Relaxed crystal structures

NiCr2S4 (I41/amd), relaxed in r2SCAN:
{"group": "I4_1/amd", "origin": 2, "cell": {"a": 6.856, "c": 10.028}, "sites": [["Ni", "4a", 0, 0.75, 0.125], ["Cr", "8d", 0, 0, 0.5], ["S", "16h", 0, 0.0075, 0.2615]]}

Cs2Cr7S8 (C2/m), relaxed in r2SCAN:
{"group": "C2/m", "cell": {"a": 13.549, "b": 13.834, "c": 5.697, "beta": 125.36}, "sites": [["Cs", "4i", 0.3259, 0, 0.0143], ["Cr", "2a", 0, 0, 0], ["Cr", "4g", 0, 0.2429, 0], ["Cr", "4f", 0.25, 0.25, 0.5], ["Cr", "4h", 0, 0.2371, 0.5], ["S", "8j", 0.099, 0.1249, 0.3716], ["S", "8j", 0.0906, 0.3558, 0.3799]]}

Rb2Cr3S4 (Cm), relaxed in r2SCAN:
{"group": "Cm", "cell": {"a": 6.212, "b": 14.52, "c": 5.865, "beta": 120.56}, "sites": [["Rb", "4b", 0, 0.1768, 0], ["Cr", "2a", 0.0065, 0, 0.5248], ["Cr", "2a", 0.486, 0, 0.994], ["Cr", "2a", 0.5178, 0, 0.5083], ["S", "4b", 0.179, 0.3884, 0.3359], ["S", "4b", 0.3301, 0.1117, 0.6519]]}

FeCr2S4 (P-3m1), relaxed in r2SCAN:
{"group": "P-3m1", "cell": {"a": 7.05, "c": 5.677}, "sites": [["Fe", "2d", "1/3", "2/3", 0.108], ["Cr", "1a", 0, 0, 0], ["Cr", "3f", 0.5, 0, 0.5], ["S", "2d", "1/3", "2/3", 0.7153], ["S", "6i", 0.1654, 0.8346, 0.2617]]}

FeCr3S6 (R3), relaxed in r2SCAN:
{"group": "R3", "cell": {"a": 6.051, "c": 17.515}, "sites": [["Cr", "9b", 0.3294, 0.0103, 0], ["Fe", "3a", 0, 0, 0.1323], ["S", "9b", 0.3337, 0.3362, 0.0793], ["S", "3a", 0, 0, 0.2632], ["S", "3a", 0, 0, 0.5945], ["S", "3a", 0, 0, 0.9276]]}

FeCr3S6 (P21/m), relaxed in r2SCAN:
{"group": "P2_1/m", "cell": {"a": 6.076, "b": 10.416, "c": 5.84, "beta": 90.09}, "sites": [["Cr", "2e", 0.747, 0.75, -0.006], ["Cr", "4f", 0.2387, 0.9187, 0.0067], ["Fe", "2e", 0.4261, 0.75, 0.3904], ["S", "2e", 0.0836, 0.75, 0.2332], ["S", "4f", 0.583, 0.9201, 0.2327], ["S", "4f", 0.082, 0.0852, 0.2217], ["S", "2e", 0.4167, 0.75, 0.7809]]}

FeCr3S6 (P31m), relaxed in r2SCAN:
{"group": "P31m", "cell": {"a": 6.029, "c": 5.845}, "sites": [["Cr", "3c", 0.3382, 0, 0], ["Fe", "1a", 0, 0, 0.3908], ["S", "3c", 0.6632, 0, 0.2416], ["S", "1a", 0, 0, 0.7896], ["S", "2b", "1/3", "2/3", 0.783]]}
